Relaxed structures: In0.875Ga0.125As/Al0.5Ga0.5As0.3125Sb0.6875 on In0.375Al0.625As(001)

Each layer is strained to the substrate's lattice, and an alloy is one quasirandom cell.

Bulk Al0.5Ga0.5As0.3125Sb0.6875, strained in its (001) plane (8 Al, 5 As, 8 Ga and 11 Sb atoms), relaxed in r2SCAN+rVV10:
32
Lattice="8.235 0 0 0 8.235 0 0 0 12.2759" pbc="T T T"
Ga 4.118 4.12 0.82
Ga 8.234 4.105 0.782
Al 0.124 0.009 0.883
Ga 3.999 8.229 0.897
As 2.045 0.024 2.407
Sb 6.181 0.015 2.388
Sb 2.04 4.11 2.362
Sb 6.196 4.089 2.372
Ga 1.981 6.257 3.832
Ga 2.056 1.996 3.907
Ga 6.275 6.152 3.929
Al 6.176 2.069 4.041
As 0.042 2.064 5.369
As 4.074 2.081 5.369
As 0.045 6.167 5.355
Sb 4.094 6.171 5.362
Al 0.019 8.228 6.714
Al 4.107 0.111 6.811
Al 0.108 4.117 6.787
Ga 4.007 4.041 6.882
Sb 6.204 0.012 8.347
As 2.03 4.104 8.347
Sb 2.037 0.001 8.377
Sb 6.186 4.097 8.35
Al 2.045 2.168 9.858
Ga 2.061 6.069 9.85
Al 6.167 6.185 9.948
Al 6.182 2.041 9.98
Sb 0.04 2.044 11.519
Sb 4.073 2.049 11.534
Sb 0.037 6.182 11.509
Sb 4.074 6.181 11.524

A superlattice of the two layers (10 Al, 33 As, 17 Ga, 21 In and 15 Sb atoms), relaxed in r2SCAN:
96
Lattice="8.235 0 0 0 8.235 0 0 0 37.1748" pbc="T T T"
In 0.027 4.104 0.623
In 0.008 0.004 0.668
Ga 4.083 4.028 0.721
In 4.107 0.088 0.78
As 6.102 4.083 2.139
As 2.126 4.074 2.207
As 2.024 0.025 2.32
As 6.209 0.017 2.29
In 6.187 2.091 3.849
In 2.069 6.142 3.822
In 6.16 6.132 3.792
In 2.046 2.079 3.915
As 4.125 6.165 5.416
As 8.222 6.155 5.401
As 4.146 2.058 5.47
As 8.203 2.068 5.498
In 4.146 4.136 7.041
In 4.144 8.206 7.038
In 8.205 4.148 7.058
In 8.202 8.194 7.056
As 2.064 4.118 8.589
As 2.071 8.231 8.613
As 6.169 4.216 8.694
As 6.155 8.128 8.716
In 2.086 2.076 10.193
In 6.157 2.07 10.189
In 2.081 6.156 10.194
Ga 6.155 6.155 10.198
As 8.137 6.167 11.643
As 0.001 2.058 11.741
As 4.215 6.079 11.732
As 4.126 2.157 11.831
Ga 4.154 4.143 13.279
In 8.205 4.14 13.294
In 4.138 8.208 13.269
In 8.216 8.204 13.275
As 2.166 4.151 14.737
As 6.074 4.13 14.829
As 2.063 8.208 14.832
As 6.173 8.227 14.878
In 2.101 2.085 16.354
In 6.141 2.059 16.441
In 2.084 6.153 16.421
In 6.154 6.181 16.471
As 0.034 2.051 17.964
As 0.024 6.183 18.038
As 4.088 2.039 18.067
As 4.095 6.204 18.089
Ga 0.009 4.086 19.334
Al 0.093 0.031 19.403
Ga 4.115 4.119 19.398
Ga 4.035 0.007 19.512
Sb 2.035 4.11 20.944
Sb 6.206 4.08 20.946
As 2.021 0.035 20.954
Sb 6.21 0.031 20.992
Ga 1.974 6.273 22.399
Ga 2.052 1.994 22.485
Ga 6.288 6.149 22.505
Al 6.182 2.08 22.64
As 0.049 6.171 23.944
Sb 4.095 6.178 23.933
As 0.047 2.07 23.967
As 4.072 2.085 23.958
Al 0.022 8.231 25.31
Al 4.106 0.113 25.399
Al 0.108 4.123 25.385
Ga 4.007 4.052 25.472
Sb 6.204 0.017 26.941
As 2.03 4.107 26.945
Sb 2.039 0.001 26.976
Sb 6.188 4.102 26.953
Al 2.044 2.171 28.46
Ga 2.057 6.069 28.457
Al 6.188 2.041 28.586
Al 6.172 6.194 28.553
Sb 0.045 2.042 30.138
Sb 4.073 2.056 30.135
Sb 0.037 6.191 30.129
Sb 4.074 6.18 30.126
Ga 4.121 4.123 31.708
Ga 8.229 4.108 31.679
Al 0.132 0.011 31.799
Ga 3.99 8.232 31.769
As 2.068 0.022 33.324
Sb 6.158 0.02 33.265
Sb 2.044 4.112 33.261
Sb 6.189 4.093 33.276
Ga 2.079 2.006 34.829
Ga 2 6.249 34.757
Ga 6.251 6.173 34.825
Al 6.143 2.057 34.934
As 0.017 2.031 36.201
As 0.026 6.196 36.21
As 4.087 2.126 36.32
Sb 4.103 6.113 36.319
